Relaxed surfaces of In4GeS4 (Pa-3)

Miller indices refer to the conventional cell with roughly a = 12.1 Å. A slab's termination, or an adsorbate's site, needn't be the most stable one. Unless it was free, the lattice is the bulk crystal's, which may come from another functional.

A (111) slab (16 Ge, 64 In and 64 S atoms), relaxed in r2SCAN with the first 66 atoms held:
144
Lattice="17.401 0 0 8.7005 15.0697 0 0 0 28.545" pbc="T T F"
Ge 19.156 6.037 11.437
Ge 13.051 10.531 11.437
Ge 19.996 13.571 11.437
In 17.186 7.771 11.642
In 19.479 10.998 11.642
In 15.538 11.371 11.642
S 15.193 0.499 11.868
S 1.536 1.663 11.868
S 9.373 12.908 11.868
In 7.047 3.106 12.147
In 11.188 4.55 12.147
In 7.867 7.414 12.147
In 21.293 7.27 12.309
In 13.051 8.064 12.309
In 17.859 14.805 12.309
In 15.129 4.674 12.499
In 23.189 10.765 12.499
In 13.885 14.7 12.499
S 17.401 10.046 12.639
Ge 8.701 5.023 12.87
In 18.839 3.944 13.004
In 11.397 11.852 13.004
In 21.967 14.343 13.004
In 0 0 13.058
S 15.259 7.108 13.176
S 21.017 9.66 13.176
S 15.928 13.371 13.176
S 5.684 1.742 13.728
S 13.051 4.052 13.728
S 7.367 9.276 13.728
S 9.435 1.349 14.274
S 16.666 3.674 14.271
S 5.151 6.224 14.274
S 11.515 7.496 14.274
S 23.287 12.597 14.271
S 12.25 13.869 14.271
S 13.051 0.972 14.817
S 3.017 3.282 14.817
S 10.034 10.816 14.817
S 18.874 6.722 15.369
S 13.785 10.433 15.369
S 19.543 12.985 15.369
In 7.262 1.079 15.541
In 8.701 5.023 15.487
In 12.835 5.75 15.541
In 6.004 8.241 15.541
Ge 0 0 15.675
S 17.401 10.046 15.906
In 10.972 0.349 16.046
In 3.516 5.393 16.046
In 11.613 9.328 16.046
In 16.943 5.288 16.236
In 21.751 12.029 16.236
In 13.509 12.823 16.236
In 14.914 0.473 16.398
In 1.653 1.918 16.398
In 9.534 12.679 16.398
S 7.165 3.36 16.677
S 10.909 4.525 16.677
S 8.028 7.185 16.677
In 19.264 8.722 16.903
In 15.323 9.095 16.903
In 17.616 12.322 16.903
Ge 14.806 6.521 17.108
Ge 21.751 9.562 17.108
Ge 15.646 14.056 17.108
S 18.039 6.37 7.16
S 13.899 11.332 7.16
S 20.266 12.437 7.16
S 10.037 0.88 7.561
S 4.444 5.937 7.561
S 11.62 8.252 7.561
In 17.401 10.046 7.903
S 13.679 0.342 8.355
S 2.157 3.052 8.355
S 10.265 11.676 8.355
S 0 0 8.697
In 16.242 6.176 8.703
In 21.332 10.978 8.703
In 14.629 12.985 8.703
In 19.742 5.639 8.819
In 12.413 10.222 8.819
In 20.047 14.278 8.819
In 9.534 2.446 9.291
In 6.052 5.59 9.291
In 10.516 7.034 9.291
Ge 8.701 5.023 9.432
S 15.719 8.36 9.644
S 19.702 9.433 9.644
S 16.782 12.346 9.644
In 17.612 2.289 9.735
In 10.577 13.743 9.735
In 24.014 14.108 9.735
In 3.861 2.074 9.812
In 13.674 2.307 9.812
In 8.566 10.689 9.812
Ge 15.631 3.986 10.025
Ge 23.535 11.543 10.025
Ge 13.038 14.61 10.025
S 7.817 1.216 10.707
S 12.439 6.162 10.707
S 5.845 7.692 10.707
S 11.484 2.322 10.974
S 4.969 3.963 10.974
S 9.648 8.784 10.974
S 3.731 1.06 17.572
S 14.618 2.701 17.572
S 7.753 11.309 17.572
S 18.284 3.807 17.838
S 11.556 12.401 17.838
S 22.363 13.931 17.838
Ge 10.471 1.037 18.52
Ge 4.363 5.483 18.52
Ge 11.267 8.55 18.52
In 12.427 2.716 18.733
In 4.839 2.949 18.733
In 8.835 9.404 18.733
In 8.489 2.735 18.81
In 10.788 5.985 18.81
In 6.824 6.35 18.81
S 18.02 7.747 18.901
S 15.1 10.66 18.901
S 19.083 11.732 18.901
Ge 0 0 19.113
In 16.567 2.577 19.254
In 24.286 13.059 19.254
In 11.349 14.503 19.254
In 14.755 5.815 19.726
In 22.389 9.871 19.726
In 15.06 14.454 19.726
S 8.701 5.023 19.848
In 20.173 7.108 19.842
In 13.47 9.115 19.842
In 18.56 13.917 19.842
S 6.543 1.971 20.19
S 12.422 4.681 20.19
S 7.136 8.417 20.19
In 17.401 10.046 20.642
S 16.065 4.143 20.984
S 23.182 11.841 20.984
S 12.957 14.156 20.984
S 14.536 7.656 21.385
S 20.903 8.761 21.385
S 16.763 13.723 21.385

A (111) slab (16 Ge, 64 In and 64 S atoms), relaxed in r2SCAN with the first 66 atoms held:
144
Lattice="17.401 0 0 8.7005 15.0697 0 0 0 28.545" pbc="T T F"
Ge 19.156 6.037 11.437
Ge 13.051 10.531 11.437
Ge 19.996 13.571 11.437
In 17.186 7.771 11.642
In 19.479 10.998 11.642
In 15.538 11.371 11.642
S 15.193 0.499 11.868
S 1.536 1.663 11.868
S 9.373 12.908 11.868
In 7.047 3.106 12.147
In 11.188 4.55 12.147
In 7.867 7.414 12.147
In 21.293 7.27 12.309
In 13.051 8.064 12.309
In 17.859 14.805 12.309
In 15.129 4.674 12.499
In 23.189 10.765 12.499
In 13.885 14.7 12.499
S 17.401 10.046 12.639
Ge 8.701 5.023 12.87
In 18.839 3.944 13.004
In 11.397 11.852 13.004
In 21.967 14.343 13.004
In 0 0 13.058
S 15.259 7.108 13.176
S 21.017 9.66 13.176
S 15.928 13.371 13.176
S 5.684 1.742 13.728
S 13.051 4.052 13.728
S 7.367 9.276 13.728
S 9.435 1.349 14.274
S 16.666 3.674 14.271
S 5.151 6.224 14.274
S 11.515 7.496 14.274
S 23.287 12.597 14.271
S 12.25 13.869 14.271
S 13.051 0.972 14.817
S 3.017 3.282 14.817
S 10.034 10.816 14.817
S 18.874 6.722 15.369
S 13.785 10.433 15.369
S 19.543 12.985 15.369
In 7.262 1.079 15.541
In 8.701 5.023 15.487
In 12.835 5.75 15.541
In 6.004 8.241 15.541
Ge 0 0 15.675
S 17.401 10.046 15.906
In 10.972 0.349 16.046
In 3.516 5.393 16.046
In 11.613 9.328 16.046
In 16.943 5.288 16.236
In 21.751 12.029 16.236
In 13.509 12.823 16.236
In 14.914 0.473 16.398
In 1.653 1.918 16.398
In 9.534 12.679 16.398
S 7.165 3.36 16.677
S 10.909 4.525 16.677
S 8.028 7.185 16.677
In 19.264 8.722 16.903
In 15.323 9.095 16.903
In 17.616 12.322 16.903
Ge 14.806 6.521 17.108
Ge 21.751 9.562 17.108
Ge 15.646 14.056 17.108
S 18.045 6.418 7.173
S 13.937 11.303 7.173
S 20.222 12.418 7.173
S 10.023 0.862 7.559
S 4.436 5.959 7.559
S 11.643 8.249 7.559
In 17.401 10.046 8.052
S 13.677 0.339 8.346
S 2.156 3.056 8.346
S 10.269 11.675 8.346
S 0 0 8.695
In 16.243 6.163 8.701
In 21.343 10.986 8.701
In 14.617 12.991 8.701
In 19.748 5.642 8.821
In 12.413 10.216 8.821
In 20.042 14.281 8.821
In 9.518 2.466 9.258
In 6.077 5.594 9.258
In 10.506 7.009 9.258
Ge 8.701 5.023 9.406
S 15.725 8.371 9.638
S 19.69 9.433 9.638
S 16.788 12.336 9.638
In 17.621 2.287 9.737
In 10.571 13.736 9.737
In 24.011 14.117 9.737
In 3.865 2.082 9.804
In 13.666 2.306 9.804
In 8.571 10.682 9.804
Ge 15.631 3.977 10.028
Ge 23.542 11.549 10.028
Ge 13.03 14.614 10.028
S 7.824 1.215 10.706
S 12.437 6.168 10.706
S 5.841 7.687 10.706
S 11.476 2.328 10.952
S 4.979 3.967 10.952
S 9.647 8.774 10.952
S 3.722 1.056 17.593
S 14.626 2.695 17.593
S 7.754 11.319 17.593
S 18.278 3.808 17.839
S 11.56 12.406 17.839
S 22.365 13.925 17.839
Ge 10.47 1.046 18.517
Ge 4.371 5.479 18.517
Ge 11.26 8.544 18.517
In 12.436 2.718 18.741
In 4.836 2.941 18.741
In 8.83 9.411 18.741
In 8.48 2.737 18.808
In 10.791 5.976 18.808
In 6.83 6.357 18.808
S 18.014 7.757 18.907
S 15.112 10.66 18.907
S 19.077 11.722 18.907
Ge 0 0 19.139
In 16.584 2.557 19.287
In 24.296 13.084 19.287
In 11.324 14.499 19.287
In 14.76 5.812 19.724
In 22.389 9.877 19.724
In 15.054 14.451 19.724
In 20.185 7.102 19.844
In 13.459 9.107 19.844
In 18.559 13.93 19.844
S 8.701 5.023 19.85
S 6.545 1.967 20.199
S 12.425 4.684 20.199
S 7.132 8.418 20.199
In 17.401 10.046 20.493
S 16.079 4.161 20.986
S 23.159 11.844 20.986
S 12.965 14.134 20.986
S 14.58 7.675 21.372
S 20.865 8.79 21.372
S 16.757 13.675 21.372

A (111) slab (16 Ge, 64 In and 64 S atoms), relaxed in r2SCAN with the first 57 atoms held:
144
Lattice="17.401 0 0 8.7005 15.0697 0 0 0 28.0048" pbc="T T F"
Ge 19.156 6.037 11.44
Ge 13.051 10.531 11.44
Ge 19.996 13.571 11.44
In 17.186 7.771 11.645
In 19.479 10.998 11.645
In 15.538 11.371 11.645
S 15.193 0.499 11.871
S 1.536 1.663 11.871
S 9.373 12.908 11.871
In 7.047 3.106 12.15
In 11.188 4.55 12.15
In 7.867 7.414 12.15
In 21.293 7.27 12.312
In 13.051 8.064 12.312
In 17.859 14.805 12.312
In 15.129 4.674 12.502
In 23.189 10.765 12.502
In 13.885 14.7 12.502
S 17.401 10.046 12.642
Ge 8.701 5.023 12.873
In 18.839 3.944 13.007
In 11.397 11.852 13.007
In 21.967 14.343 13.007
In 0 0 13.061
S 15.259 7.108 13.179
S 21.017 9.66 13.179
S 15.928 13.371 13.179
S 5.684 1.742 13.731
S 13.051 4.052 13.731
S 7.367 9.276 13.731
S 9.435 1.349 14.277
S 16.666 3.674 14.274
S 5.151 6.224 14.277
S 11.515 7.496 14.277
S 23.287 12.597 14.274
S 12.25 13.869 14.274
S 13.051 0.972 14.82
S 3.017 3.282 14.82
S 10.034 10.816 14.82
S 18.874 6.722 15.372
S 13.785 10.433 15.372
S 19.543 12.985 15.372
In 7.262 1.079 15.544
In 8.701 5.023 15.49
In 12.835 5.75 15.544
In 6.004 8.241 15.544
Ge 0 0 15.678
S 17.401 10.046 15.909
In 10.972 0.349 16.049
In 3.516 5.393 16.049
In 11.613 9.328 16.049
In 16.943 5.288 16.238
In 21.751 12.029 16.238
In 13.509 12.823 16.238
In 14.914 0.473 16.401
In 1.653 1.918 16.401
In 9.534 12.679 16.401
S 18.105 6.44 7.248
S 13.926 11.24 7.248
S 20.172 12.459 7.248
S 11.809 2.856 7.252
S 5.269 3.415 7.252
S 9.023 8.799 7.252
S 10.455 1.293 7.591
S 4.593 5.369 7.591
S 11.054 8.407 7.591
In 17.401 10.046 7.823
S 13.86 0.28 8.36
S 2.013 2.927 8.36
S 10.229 11.863 8.36
S 0 0 8.726
In 16.272 6.13 8.777
In 21.357 11.027 8.777
In 14.574 12.982 8.777
In 19.623 5.369 8.854
In 12.239 10.461 8.854
In 20.34 14.31 8.854
In 4.267 2.201 9.233
In 13.361 2.595 9.233
In 8.473 10.274 9.233
In 9.546 2.611 9.49
In 6.189 5.497 9.49
In 10.367 6.961 9.49
S 15.71 8.339 9.67
S 19.725 9.436 9.67
S 16.767 12.365 9.67
In 17.519 2.246 9.83
In 10.587 13.845 9.83
In 24.098 14.049 9.83
Ge 8.701 5.023 9.884
Ge 15.506 3.926 10.001
Ge 23.649 11.466 10.001
Ge 13.048 14.748 10.001
S 7.829 1.181 10.697
S 12.463 6.19 10.697
S 5.809 7.699 10.697
S 11.555 2.304 11.03
S 4.919 3.911 11.03
S 9.628 8.855 11.03
S 7.059 3.165 17.02
S 11.131 4.53 17.02
Ge 14.84 6.627 17.022
S 7.912 7.374 17.02
In 19.155 8.662 17.035
In 15.325 9.22 17.035
Ge 21.642 9.539 17.022
In 17.723 12.258 17.035
Ge 15.72 13.974 17.022
S 3.62 0.979 17.904
S 14.743 2.646 17.904
S 18.192 3.734 17.884
S 7.738 11.445 17.904
S 11.539 12.517 17.884
S 22.472 13.888 17.884
Ge 10.607 0.867 18.698
In 12.339 2.825 18.678
In 4.977 2.971 18.678
Ge 4.148 5.45 18.698
Ge 11.346 8.753 18.698
In 8.785 9.274 18.678
S 17.929 7.827 19.049
S 15.215 10.699 19.049
S 19.059 11.614 19.049
In 8.518 2.587 19.076
In 10.902 6.084 19.076
In 6.681 6.399 19.076
In 14.815 5.387 19.313
In 22.729 10.137 19.313
In 14.659 14.616 19.313
In 16.738 2.295 19.557
In 24.446 13.348 19.557
In 11.019 14.496 19.557
In 18.92 5.615 19.7
In 12.804 10.946 19.7
In 20.479 13.578 19.7
S 8.701 5.023 19.936
S 6.436 1.777 20.403
S 12.644 4.686 20.403
S 7.021 8.607 20.403
Ge 0 0 20.839
S 16.656 4.578 20.806
In 17.401 10.046 20.812
S 22.509 12.136 20.806
S 13.038 13.425 20.806

A (100) slab (8 Ge, 32 In and 32 S atoms), relaxed in r2SCAN with the first 24 atoms held:
72
Lattice="12.3044 0 0 0 12.3044 0 0 0 25.7697" pbc="T T F"
S 11.356 3.032 10.804
S 7.1 9.184 10.804
Ge 7.393 1.241 11.644
Ge 11.063 7.393 11.644
S 3.032 2.081 11.937
S 5.209 5.209 11.942
S 3.12 8.233 11.937
S 0.943 11.361 11.942
In 2.776 5.715 12.143
In 3.377 11.867 12.143
In 5.41 2.776 12.448
In 0.742 8.928 12.448
In 11.562 3.377 13.322
In 6.894 9.529 13.322
In 8.928 0.437 13.627
In 9.529 6.59 13.627
S 11.361 0.943 13.828
S 9.184 4.071 13.833
S 7.095 7.095 13.828
S 9.272 10.223 13.833
Ge 1.241 4.911 14.126
Ge 4.911 11.063 14.126
S 5.204 3.12 14.966
S 0.948 9.272 14.966
Ge 1.583 0.978 7.589
S 11.598 5.124 7.616
Ge 4.569 7.13 7.589
S 6.859 11.276 7.616
S 9.281 2.269 7.735
S 9.175 8.421 7.735
In 11.842 2.517 8.105
In 6.614 8.669 8.105
In 9.475 6.067 8.185
In 8.982 12.22 8.185
S 5.346 2.865 8.903
S 0.806 9.017 8.903
In 2.953 2.433 9.367
In 5.381 5.296 9.374
In 3.199 8.585 9.367
In 0.771 11.448 9.374
S 2.188 5.043 9.786
S 3.964 11.195 9.786
S 8.099 5.282 9.975
S 10.357 11.434 9.975
In 12.105 5.471 10.141
In 6.352 11.623 10.141
In 8.829 2.904 10.25
In 9.628 9.056 10.25
In 2.677 3.248 15.52
In 3.475 9.4 15.52
In 5.952 0.681 15.629
In 0.2 6.833 15.629
S 1.947 0.87 15.795
S 4.205 7.022 15.795
S 8.34 1.11 15.984
S 10.117 7.262 15.984
In 11.533 0.856 16.396
In 9.105 3.719 16.402
In 6.923 7.008 16.396
In 9.352 9.871 16.402
S 11.498 3.287 16.867
S 6.958 9.44 16.867
In 3.323 0.085 17.584
In 2.829 6.237 17.584
In 5.69 3.636 17.665
In 0.462 9.788 17.665
S 3.129 3.883 18.035
S 3.023 10.035 18.035
S 5.446 1.029 18.153
Ge 7.735 5.174 18.18
S 0.707 7.181 18.153
Ge 10.722 11.327 18.18

A (210) slab (16 Ge, 64 In and 64 S atoms), relaxed in r2SCAN with the first 48 atoms held:
144
Lattice="12.3044 0 0 0 27.5134 0 0 0 25.1991" pbc="T T F"
In 11.867 4.902 10.695
In 6.59 18.659 10.695
S 0.948 13.291 10.818
S 5.204 27.047 10.818
S 9.184 0.972 11.162
S 9.272 14.729 11.162
S 5.209 3.173 11.334
S 0.943 16.93 11.334
In 3.4 12.816 11.369
In 2.752 26.573 11.369
Ge 4.911 7.699 11.513
Ge 1.241 21.456 11.513
S 7.1 11.511 11.708
In 9.552 12.236 11.659
S 11.356 25.268 11.708
In 8.904 25.993 11.659
In 2.776 3.219 11.877
In 3.377 16.976 11.877
Ge 1.241 1.086 12.045
Ge 4.911 14.843 12.045
S 9.272 8.337 12.134
S 9.184 22.093 12.134
In 6.894 9.104 12.526
In 11.562 22.861 12.526
In 0.742 10.155 12.673
In 5.41 23.912 12.673
S 3.12 10.923 13.065
S 3.032 24.679 13.065
Ge 11.063 4.417 13.155
Ge 7.393 18.173 13.155
In 9.529 2.283 13.323
In 8.928 16.04 13.323
In 3.4 7.023 13.54
S 0.948 7.748 13.491
In 2.752 20.78 13.54
S 5.204 21.505 13.491
Ge 11.063 11.56 13.686
Ge 7.393 25.317 13.686
In 9.552 6.444 13.83
In 8.904 20.2 13.83
S 7.095 2.33 13.865
S 11.361 16.086 13.865
S 3.12 4.53 14.037
S 3.032 18.287 14.037
S 7.1 5.969 14.381
S 11.356 19.726 14.381
In 0.437 0.601 14.505
In 5.715 14.357 14.505
Ge 7.336 1.961 7.256
Ge 11.121 15.718 7.256
S 3.151 7.505 7.729
S 3.001 21.261 7.729
In 5.689 7.558 7.789
Ge 7.835 9.016 7.84
In 0.463 21.315 7.789
Ge 10.622 22.772 7.84
S 5.678 5.06 8.175
S 0.475 18.817 8.175
In 8.837 0.016 8.288
S 2.892 2.578 8.276
S 7.13 13.278 8.28
In 9.62 13.772 8.288
S 3.26 16.335 8.276
S 11.326 27.035 8.28
In 3.153 5.003 8.512
In 2.999 18.76 8.512
In 5.261 2.08 8.986
S 11.324 3.155 8.96
In 8.79 3.295 9.035
In 0.891 15.836 8.986
S 7.133 16.912 8.96
In 9.666 17.052 9.035
S 11.268 6.667 9.084
S 7.188 20.423 9.084
In 6.616 10.939 9.243
S 10.133 11.424 9.202
In 11.841 24.696 9.243
S 8.324 25.18 9.202
S 4.025 11.322 9.304
S 2.127 25.079 9.304
In 0.208 11.408 9.611
In 5.944 25.164 9.611
In 9.057 7.44 9.694
In 9.399 21.197 9.694
In 3.319 8.978 9.873
In 2.833 22.735 9.873
In 11.666 1.051 10.243
In 6.791 14.807 10.243
S 0.842 9.197 10.27
S 5.31 22.953 10.27
S 2.081 5.385 10.75
In 5.944 5.44 10.715
S 4.071 19.142 10.75
In 0.208 19.196 10.715
S 8.391 5.078 10.758
S 10.066 18.834 10.758
S 10.223 0.117 14.449
S 3.914 0.425 14.441
S 8.234 13.874 14.449
S 2.238 14.182 14.441
In 6.36 0.063 14.484
In 12.097 13.82 14.484
S 6.994 10.063 14.929
S 11.462 23.82 14.929
In 0.639 4.452 14.956
In 5.513 18.209 14.956
In 9.471 10.281 15.326
In 8.985 24.038 15.326
In 2.905 11.819 15.505
In 3.247 25.576 15.505
In 6.36 7.852 15.588
In 12.097 21.608 15.588
S 10.177 7.937 15.895
S 8.28 21.694 15.895
S 3.981 7.836 15.997
In 0.464 8.32 15.957
S 2.171 21.592 15.997
In 5.689 22.077 15.957
S 5.116 12.593 16.115
S 1.036 26.349 16.115
In 3.514 2.207 16.164
S 0.981 2.348 16.239
In 7.043 3.423 16.213
In 2.638 15.964 16.164
S 5.171 16.104 16.239
In 11.413 17.18 16.213
In 9.152 0.5 16.687
In 9.305 14.257 16.687
S 9.412 2.924 16.923
In 3.468 5.487 16.911
S 0.978 5.981 16.919
S 9.044 16.681 16.923
In 2.684 19.244 16.911
S 5.174 19.738 16.919
S 6.627 0.443 17.024
S 11.83 14.199 17.024
Ge 1.683 10.244 17.359
In 11.841 11.702 17.41
Ge 4.469 24.001 17.359
In 6.615 25.458 17.41
S 9.303 11.755 17.47
S 9.154 25.511 17.47
Ge 4.969 3.541 17.943
Ge 1.183 17.298 17.943

A (110) slab (16 Ge, 64 In and 64 S atoms), relaxed in r2SCAN:
144
Lattice="12.3044 0 0 0 17.401 0 0 0 31.741" pbc="T T F"
S 11.232 11.577 6.829
In 9.02 4.467 7.563
S 3.819 5.605 7.675
Ge 3.62 3.341 7.815
S 10.769 7.881 7.928
S 6.838 16.943 7.901
In 9.367 12.006 8.14
S 11.582 4.278 8.344
S 1.966 10.017 8.409
Ge 4.522 13.324 8.529
In 8.33 7.618 8.643
In 11.895 10.09 8.734
In 8.762 0.41 8.906
In 5.614 6.632 8.984
S 8.006 10.19 9.048
S 2.987 16.711 9.233
In 5.636 11.05 9.278
In 6.562 14.864 9.36
S 9.105 14.012 9.454
In 5.605 2.949 9.639
In 0.765 15.921 9.625
In 11.703 6.366 9.73
S 8.226 2.867 9.787
Ge 11.075 0.15 10.014
In 12.004 2.627 10.118
S 2.244 2.992 10.104
S 5.015 8.782 10.121
In 2.584 9.056 10.539
S 0.831 13.741 10.779
S 9.35 6.465 10.851
In 3.403 13.165 10.928
S 5.494 5.166 11.084
In 2.89 0.753 11.255
Ge 11.073 10.523 11.315
Ge 1.294 6.97 11.458
S 5.289 1.315 11.562
In 3.006 4.994 11.608
In 9.523 12.641 11.64
S 7.185 16.091 11.552
In 8.88 4.16 11.968
In 9.593 16.547 12.005
S 3.088 10.936 12.226
S 7.072 12.35 12.248
S 11.363 3.701 12.3
In 9.598 8.602 12.372
S 7.128 8.711 12.756
S 4.035 14.639 12.991
In 0.47 14.919 13.033
In 0.721 11.003 13.056
S 10.252 14.493 13.245
Ge 1.291 0.029 13.261
In 6.54 14.554 13.4
In 5.394 2.648 13.646
S 3.048 3.572 13.732
S 9.217 0.843 13.815
In 11.62 1.67 13.854
In 0.426 7.246 13.926
Ge 7.385 4.295 14.117
S 4.091 7.196 14.247
In 6.894 10.748 14.207
In 6.622 6.818 14.305
S 10.223 7.198 14.372
S 0.958 13.019 14.541
In 3.398 13.253 15.005
S 0.941 9.436 15.082
S 9.272 10.931 15.059
S 5.203 0.681 15.246
In 2.755 17.378 15.431
In 3.378 5.208 15.648
In 3.387 9.157 15.723
S 0.932 5.68 15.805
S 11.372 3.02 15.936
Ge 4.919 11.274 15.852
Ge 7.385 14.828 15.889
In 8.918 16.944 16.018
In 8.927 3.493 16.093
In 9.549 8.724 16.31
S 7.102 8.019 16.495
In 8.906 12.848 16.736
S 3.032 15.171 16.682
S 11.364 16.666 16.659
S 11.346 13.082 17.2
S 2.081 1.502 17.369
In 5.682 1.882 17.436
S 8.213 1.504 17.494
In 5.411 15.353 17.534
Ge 4.919 4.405 17.624
In 11.879 1.455 17.815
In 0.684 7.03 17.887
S 3.088 7.858 17.926
S 9.256 5.129 18.009
In 6.911 6.052 18.095
In 5.764 11.547 18.341
Ge 11.014 8.671 18.48
S 2.052 11.609 18.496
In 11.834 11.183 18.708
S 8.269 11.463 18.75
In 11.584 15.099 18.685
S 5.177 17.39 18.985
In 2.706 0.099 19.369
S 0.941 4.999 19.441
S 5.232 13.751 19.493
S 9.216 15.166 19.515
In 2.711 9.555 19.736
In 3.424 4.541 19.773
In 9.298 3.706 20.133
In 2.781 13.46 20.101
S 7.016 7.385 20.179
S 5.12 10.01 20.189
Ge 11.01 1.731 20.283
Ge 1.231 15.579 20.426
In 9.414 7.947 20.486
S 6.81 3.534 20.657
In 8.901 12.937 20.813
S 2.955 2.236 20.89
S 11.474 12.36 20.962
In 9.72 17.046 21.202
S 10.06 5.708 21.637
In 0.3 6.073 21.623
S 7.289 17.319 21.62
Ge 1.229 8.551 21.727
In 0.602 2.334 22.011
S 4.078 5.833 21.955
In 6.699 5.751 22.102
In 11.539 10.181 22.116
S 3.2 12.09 22.287
In 5.742 11.238 22.381
S 9.317 9.391 22.508
In 6.669 15.051 22.463
S 4.298 15.912 22.693
In 6.69 2.068 22.757
In 3.543 8.291 22.835
In 0.41 16.012 23.007
In 3.974 1.083 23.098
Ge 7.782 12.778 23.212
S 10.338 16.084 23.333
S 0.722 4.423 23.397
In 2.938 14.096 23.601
S 1.535 0.82 23.813
S 5.467 9.158 23.84
Ge 8.684 5.359 23.926
S 8.486 3.096 24.066
In 3.284 4.234 24.178
S 1.072 14.525 24.912
